Relaxed surfaces of TiTa2AlFe8 (P3m1)

Miller indices refer to the conventional cell with roughly a = 4.8 Å, c = 7.9 Å. A slab's termination, or an adsorbate's site, needn't be the most stable one. Unless it was free, the lattice is the bulk crystal's, which may come from another functional.

A (0001) slab (2 Al, 16 Fe, 4 Ta and 2 Ti atoms, net moment 32.5 μB), relaxed in r2SCAN with the first 8 atoms held:
24
Lattice="4.8061 0 0 -2.4031 4.1622 0 0 0 29.1734" pbc="T T F"
Ta 0 0 12.895
Al 2.403 1.387 13.363
Fe 0 2.775 13.827
Fe 1.18 0.681 15.347
Fe 3.626 0.681 15.347
Fe 2.403 2.799 15.347
Ta 0 2.775 16.722
Fe 2.403 1.387 17.326
Fe 1.186 0.685 7.503
Fe 3.62 0.685 7.503
Fe 2.403 2.792 7.503
Ta 0 2.775 8.85
Fe 2.403 1.387 9.418
Ti 0 0 9.922
Fe -1.171 2.099 11.371
Fe 1.171 2.099 11.371
Fe 0 4.127 11.371
Ti 0 0 17.786
Fe -1.193 2.086 19.268
Fe 1.193 2.086 19.268
Fe 0 4.152 19.268
Ta 0 0 20.694
Fe 0 2.775 21.305
Al 2.403 1.387 21.517

A (10-13) slab (5 Al, 40 Fe, 10 Ta and 5 Ti atoms, net moment 81.8 μB), relaxed in r2SCAN with the first 23 atoms held:
60
Lattice="4.8061 0 0 2.4031 14.7742 0 0 0 25.4474" pbc="T T F"
Fe 3.583 11.237 10.807
Fe 6.029 11.237 10.807
Ta 2.403 13.741 10.85
Ti 2.403 0.724 11.033
Al 2.403 7.255 10.978
Fe 1.233 3.273 11.136
Fe 3.573 3.273 11.136
Ta 4.806 5.832 11.323
Fe 2.403 9.509 11.899
Fe 4.806 12.891 12.102
Fe 4.806 1.468 12.277
Fe 2.403 5.158 12.852
Fe 3.626 7.719 13.032
Fe 5.986 7.719 13.032
Ta 4.806 10.223 13.075
Al 4.806 3.737 13.203
Ti 2.403 11.98 13.257
Fe 3.573 14.529 13.36
Fe 6.039 14.529 13.36
Ta 2.403 2.314 13.548
Fe 4.806 5.991 14.124
Fe 2.403 9.373 14.327
Fe 4.806 12.724 14.502
Fe 4.806 2.143 7.506
Fe 2.403 4.841 7.615
Fe 4.806 8.531 7.913
Fe 1.203 0.011 8.492
Fe 3.603 0.011 8.492
Al 4.806 10.894 8.568
Ta 2.403 2.516 8.786
Ti 4.806 4.345 8.808
Fe 2.403 12.212 8.776
Fe 1.19 6.797 8.905
Fe 3.616 6.797 8.905
Ta 2.403 9.344 9.149
Fe 4.806 13.098 9.646
Fe 4.806 1.622 9.806
Fe 2.403 4.994 10.032
Fe 4.806 8.673 10.67
Fe 4.806 1.64 14.995
Fe 1.235 4.165 15.238
Fe 3.571 4.165 15.238
Ta 2.403 6.672 15.316
Al 2.403 0.274 15.444
Ti 4.806 8.405 15.458
Fe 3.608 11.02 15.593
Fe 6.004 11.02 15.593
Ta 2.403 13.596 15.705
Fe 2.403 2.456 16.542
Fe 4.806 5.718 16.673
Fe 2.403 9.272 16.801
Fe 4.806 12.833 16.967
Ta 4.806 2.868 17.221
Fe 1.177 0.457 17.571
Fe 3.629 0.457 17.571
Ti 2.403 4.854 17.6
Fe 3.598 7.461 17.743
Fe 6.014 7.461 17.743
Ta 4.806 10.114 17.708
Al 2.403 11.735 17.804

A (10-11) slab (3 Al, 24 Fe, 6 Ta and 3 Ti atoms, net moment 50.4 μB), relaxed in r2SCAN with the first 12 atoms held:
36
Lattice="4.8061 0 0 2.4031 8.9266 0 0 0 25.3137" pbc="T T F"
Ti 4.806 7.02 11.132
Fe 4.806 4.201 11.187
Al 4.806 1.788 11.511
Ta 2.403 5.406 11.85
Fe 2.403 8.285 11.84
Ta 2.403 0.726 12.52
Fe 1.223 3.213 13.06
Fe 3.583 3.213 13.06
Fe 4.806 5.293 13.359
Fe 3.573 7.34 13.633
Fe 6.039 7.34 13.633
Fe 4.806 0.904 14.182
Fe 2.403 6.27 7.497
Ti 4.806 0.029 7.584
Al 2.403 3.571 7.761
Fe 2.403 1.145 8.068
Ta 4.806 7.378 8.329
Ta 4.806 2.679 8.939
Fe 3.62 5.116 9.301
Fe 5.993 5.116 9.301
Fe 2.403 7.211 9.691
Fe 1.23 0.378 9.936
Fe 3.576 0.378 9.936
Fe 2.403 2.838 10.538
Ti 2.403 5.075 14.82
Fe 2.403 2.297 14.91
Al 4.806 8.821 15.115
Fe 4.806 6.355 15.516
Ta 4.806 3.44 15.658
Ta 2.403 7.759 16.134
Fe 1.191 1.229 16.77
Fe 3.615 1.229 16.77
Fe 2.403 3.416 17.061
Fe 3.591 5.532 17.343
Fe 6.021 5.532 17.343
Fe 4.806 7.831 17.454

A (01-11) slab (3 Al, 24 Fe, 6 Ta and 3 Ti atoms, net moment 49.6 μB), relaxed in r2SCAN with the first 12 atoms held:
36
Lattice="4.8061 0 0 -2.4031 8.9266 0 0 0 25.3515" pbc="T T F"
Ti 2.403 1.975 11.132
Fe -1.18 8.4 11.68
Fe 1.18 8.4 11.68
Al 2.403 6.316 11.981
Fe 1.17 4.219 12.281
Fe 3.636 4.219 12.281
Ta 0 1.655 12.869
Ta 0 6.548 13.427
Fe 2.403 0.427 13.489
Fe 2.403 2.836 13.815
Fe 2.403 5.215 14.17
Fe 2.403 8.02 14.219
Ti 2.403 8.924 7.702
Fe -1.175 6.551 8.044
Fe 1.175 6.551 8.044
Al 0 4.361 8.098
Fe 1.216 2.234 8.654
Fe 3.591 2.234 8.654
Ta 0 8.66 9.282
Ta 2.403 4.619 9.687
Fe 2.403 7.391 9.816
Fe 0 0.904 10.174
Fe 0 3.332 10.446
Fe 0 6.067 10.555
Ti 0 3.907 14.819
Fe 1.179 1.408 15.348
Fe 3.627 1.408 15.348
Al 0 8.199 15.577
Fe -1.232 6.114 16.06
Fe 1.232 6.114 16.06
Ta 2.403 3.601 16.508
Ta 2.403 8.485 16.96
Fe 0 2.332 17.263
Fe 2.403 0.962 17.502
Fe 0 4.718 17.586
Fe 0 7.326 17.874
